Relaxed structures: Fm-3m Na2O(111) on Fm-3m MgSe(100)

6 cells of Na2O(111) on 5 of MgSe(100), with [10-1] along [011]; the film is strained by −0.2% and −4.0% in the plane and +1.7% along its normal. The learned potential PET-MAD placed the film on the substrate, for up to three pairs of terminations. DFT then relaxed up to 6 Å on each side of the interface, with the rest of the substrate held and the rest of the film rigid, and the same atoms of each slab alone.

The interface (35 Mg, 72 Na, 36 O and 35 Se atoms), relaxed in r2SCAN+rVV10:
178
Lattice="3.8544 0 0 0 19.2722 0 0 0 50.4" pbc="T T F"
Se 1.933 1.92 6.613
Se 1.933 5.774 6.613
Se 1.933 9.629 6.613
Se 1.933 13.483 6.613
Se 1.933 17.338 6.613
Mg 0.005 3.851 6.826
Mg 0.005 7.705 6.826
Mg 0.005 11.559 6.826
Mg 0.005 15.414 6.826
Mg 0.005 19.268 6.826
Mg 1.928 1.928 9.35
Mg 1.928 5.783 9.35
Mg 1.928 9.637 9.35
Mg 1.928 13.492 9.35
Mg 1.928 17.346 9.35
Se 3.853 3.852 9.456
Se 3.853 7.706 9.456
Se 3.853 11.561 9.456
Se 3.853 15.415 9.456
Se 3.853 19.269 9.456
Mg 0 0 12.144
Se 1.927 1.927 12.144
Mg 0 3.854 12.144
Se 1.927 5.782 12.144
Mg 0 7.709 12.144
Se 1.927 9.636 12.144
Mg 0 11.563 12.144
Se 1.927 13.491 12.144
Mg 0 15.418 12.144
Se 1.927 17.345 12.144
Se 0 0 14.869
Mg 1.927 1.927 14.869
Se 0 3.854 14.869
Mg 1.927 5.782 14.869
Se 0 7.709 14.869
Mg 1.927 9.636 14.869
Se 0 11.563 14.869
Mg 1.927 13.491 14.869
Se 0 15.418 14.869
Mg 1.927 17.345 14.869
Mg 0 0 17.595
Se 1.927 1.927 17.595
Mg 0 3.854 17.595
Se 1.927 5.782 17.595
Mg 0 7.709 17.595
Se 1.927 9.636 17.595
Mg 0 11.563 17.595
Se 1.927 13.491 17.595
Mg 0 15.418 17.595
Se 1.927 17.345 17.595
Se 0.005 3.852 20.31
Se 3.851 7.702 20.297
Se 0.005 11.557 20.304
Se 3.854 15.41 20.3
Se 3.852 19.27 20.299
Mg 1.93 1.932 20.391
Mg 1.928 5.785 20.38
Mg 1.927 9.634 20.361
Mg 1.932 13.474 20.375
Mg 1.923 17.332 20.38
Mg 3.807 3.874 22.937
Mg 0.042 7.723 22.926
Mg 3.846 15.399 22.919
Mg 0.033 19.266 22.901
Mg 3.837 11.548 22.951
Se 1.918 5.79 23.143
Se 1.939 9.629 23.1
Se 1.924 13.479 23.127
Se 1.925 17.337 23.142
Se 1.933 1.925 23.165
Na 2.962 6.622 26.027
Na 1.135 9.917 25.997
Na 2.99 13.229 26.046
Na 1.165 3.407 26.098
Na 1.14 16.441 26.121
Na 2.969 0.305 26.182
O 1.056 7.758 26.846
O 3.056 11.027 26.827
O 3.057 4.516 26.906
O 1.076 14.268 26.933
O 1.076 1.34 27.026
O 3.042 17.452 27.007
Na 3.018 8.841 27.637
Na 1.091 5.602 27.687
Na 1.1 12.084 27.654
Na 3.027 15.302 27.748
Na 3.035 2.405 27.792
Na 1.089 18.482 27.81
Na 3.027 4.602 29.316
Na 1.087 7.812 29.268
Na 3.03 11.028 29.264
Na 1.094 14.239 29.314
Na 1.097 1.388 29.374
Na 3.024 17.449 29.368
O 1.098 5.671 30.118
O 3.019 8.877 30.092
O 1.1 12.079 30.107
O 3.023 2.463 30.174
O 3.022 15.292 30.159
O 1.097 18.511 30.189
Na 3.022 6.737 30.93
Na 1.096 9.936 30.92
Na 3.024 13.136 30.937
Na 3.024 0.302 30.976
Na 1.097 3.527 30.96
Na 1.096 16.349 30.966
Na 3.023 2.479 32.541
Na 1.096 5.691 32.541
Na 3.023 8.903 32.541
Na 1.096 12.115 32.541
Na 3.023 15.327 32.541
Na 1.096 18.539 32.541
O 3.023 0.332 33.352
O 1.096 3.543 33.352
O 3.023 6.756 33.352
O 1.096 9.968 33.352
O 3.023 13.18 33.352
O 1.096 16.392 33.352
Na 1.096 1.392 34.161
Na 3.023 4.604 34.161
Na 1.096 7.816 34.161
Na 3.023 11.028 34.161
Na 1.096 14.24 34.161
Na 3.023 17.452 34.161
Na 3.023 0.338 35.748
Na 1.096 3.55 35.748
Na 3.023 6.762 35.748
Na 1.096 9.974 35.748
Na 3.023 13.186 35.748
Na 1.096 16.398 35.748
O 1.096 1.402 36.559
O 3.023 4.614 36.559
O 1.096 7.826 36.559
O 3.023 11.038 36.559
O 1.096 14.25 36.559
O 3.023 17.462 36.559
Na 3.023 2.463 37.367
Na 1.096 5.675 37.367
Na 3.023 8.887 37.367
Na 1.096 12.099 37.367
Na 3.023 15.311 37.367
Na 1.096 18.523 37.367
Na 1.096 1.409 38.954
Na 3.023 4.62 38.954
Na 1.096 7.833 38.954
Na 3.023 11.045 38.954
Na 1.096 14.257 38.954
Na 3.023 17.469 38.954
O 3.027 2.475 39.758
O 1.1 5.688 39.758
O 3.027 8.9 39.758
O 1.1 12.112 39.758
O 3.027 15.324 39.758
O 1.1 18.536 39.758
Na 3.022 0.326 40.563
Na 1.095 3.538 40.563
Na 3.022 6.75 40.563
Na 1.095 9.962 40.563
Na 3.022 13.174 40.563
Na 1.095 16.386 40.563
Na 3.027 2.506 42.141
Na 1.099 5.718 42.141
Na 3.027 8.93 42.141
Na 1.099 12.142 42.141
Na 3.027 15.354 42.141
Na 1.099 18.566 42.141
O 3.026 0.357 42.963
O 1.099 3.569 42.963
O 3.026 6.781 42.963
O 1.099 9.993 42.963
O 3.026 13.205 42.963
O 1.099 16.417 42.963
Na 1.097 1.427 43.812
Na 3.024 4.639 43.812
Na 1.097 7.851 43.812
Na 3.024 11.063 43.812
Na 1.097 14.275 43.812
Na 3.024 17.487 43.812

The strained slab of Fm-3m Na2O(111) alone (72 Na and 36 O atoms), relaxed in r2SCAN+rVV10:
108
Lattice="3.8544 0 0 0 19.2722 0 0 0 30.72" pbc="T T F"
Na 3.024 0.301 6.493
Na 1.098 3.513 6.493
Na 3.026 6.725 6.492
Na 1.099 9.937 6.493
Na 3.026 13.149 6.493
Na 1.098 16.361 6.492
O 1.097 1.373 7.335
O 3.025 4.585 7.335
O 1.099 7.796 7.335
O 3.026 11.009 7.335
O 1.098 14.221 7.335
O 3.024 17.433 7.335
Na 3.024 2.433 8.145
Na 1.098 5.645 8.145
Na 3.026 8.857 8.144
Na 1.099 12.069 8.145
Na 3.025 15.281 8.144
Na 1.097 18.493 8.144
Na 1.096 1.399 9.73
Na 3.023 4.611 9.73
Na 1.097 7.824 9.731
Na 3.024 11.035 9.73
Na 1.096 14.248 9.73
Na 3.023 17.46 9.731
O 3.023 2.461 10.547
O 1.096 5.673 10.547
O 3.024 8.885 10.547
O 1.096 12.097 10.547
O 3.023 15.309 10.547
O 1.095 18.521 10.547
Na 3.022 0.311 11.36
Na 1.095 3.523 11.36
Na 3.023 6.735 11.36
Na 1.096 9.948 11.36
Na 3.023 13.159 11.36
Na 1.095 16.371 11.36
Na 3.021 2.489 12.942
Na 1.094 5.701 12.942
Na 3.021 8.913 12.942
Na 1.094 12.125 12.942
Na 3.021 15.337 12.942
Na 1.094 18.549 12.942
O 3.021 0.342 13.753
O 1.094 3.553 13.753
O 3.021 6.766 13.753
O 1.094 9.978 13.753
O 3.021 13.19 13.753
O 1.094 16.402 13.753
Na 1.094 1.402 14.561
Na 3.022 4.614 14.561
Na 1.094 7.826 14.561
Na 3.022 11.038 14.561
Na 1.094 14.25 14.561
Na 3.022 17.462 14.561
Na 3.021 0.348 16.148
Na 1.094 3.56 16.148
Na 3.021 6.772 16.148
Na 1.094 9.984 16.148
Na 3.021 13.196 16.148
Na 1.094 16.408 16.148
O 1.094 1.412 16.96
O 3.021 4.624 16.96
O 1.094 7.836 16.96
O 3.021 11.048 16.96
O 1.094 14.26 16.96
O 3.021 17.472 16.96
Na 3.022 2.473 17.768
Na 1.094 5.685 17.768
Na 3.022 8.897 17.768
Na 1.094 12.109 17.768
Na 3.022 15.321 17.768
Na 1.094 18.533 17.768
Na 1.094 1.418 19.355
Na 3.021 4.63 19.355
Na 1.094 7.843 19.355
Na 3.021 11.055 19.355
Na 1.094 14.267 19.355
Na 3.021 17.479 19.355
O 3.025 2.486 20.159
O 1.098 5.698 20.159
O 3.025 8.91 20.159
O 1.098 12.122 20.159
O 3.025 15.334 20.159
O 1.098 18.546 20.159
Na 3.02 0.336 20.963
Na 1.093 3.548 20.963
Na 3.02 6.76 20.963
Na 1.093 9.972 20.963
Na 3.02 13.184 20.963
Na 1.093 16.396 20.963
Na 3.025 2.516 22.542
Na 1.097 5.728 22.542
Na 3.025 8.94 22.542
Na 1.097 12.152 22.542
Na 3.025 15.364 22.542
Na 1.097 18.576 22.542
O 3.024 0.367 23.363
O 1.097 3.579 23.363
O 3.024 6.791 23.363
O 1.097 10.003 23.363
O 3.024 13.215 23.363
O 1.097 16.427 23.363
Na 1.095 1.437 24.213
Na 3.022 4.649 24.213
Na 1.095 7.861 24.213
Na 3.022 11.073 24.213
Na 1.095 14.285 24.213
Na 3.022 17.497 24.213
